Relaxed structures: CuSn with Co on 5 of 10 Cu sites

The cell and atoms relaxed within their starting symmetry. The learned potential PET-MAD chose the sites of any additives.

The crystal (Co5Cu5Sn10), relaxed in r2SCAN:
{"group": "P-1", "cell": {"a": 6.409, "b": 7.078, "c": 8.626, "alpha": 114.14, "beta": 90.63, "gamma": 90.06}, "sites": [["Co", "1e", 0.5, 0.5, 0], ["Co", "2i", 0.0904, 0.6973, 0.3933], ["Co", "2i", 0.2029, 0.3939, 0.7968], ["Cu", "1a", 0, 0, 0], ["Cu", "2i", 0.3022, 0.1017, 0.1986], ["Cu", "2i", 0.4012, 0.7994, 0.5984], ["Sn", "2i", 0.0501, 0.0143, 0.6914], ["Sn", "2i", 0.1483, 0.3929, 0.0994], ["Sn", "2i", 0.2386, 0.4218, 0.5009], ["Sn", "2i", 0.3478, 0.7724, 0.8999], ["Sn", "2i", 0.4427, 0.8064, 0.2952]]}
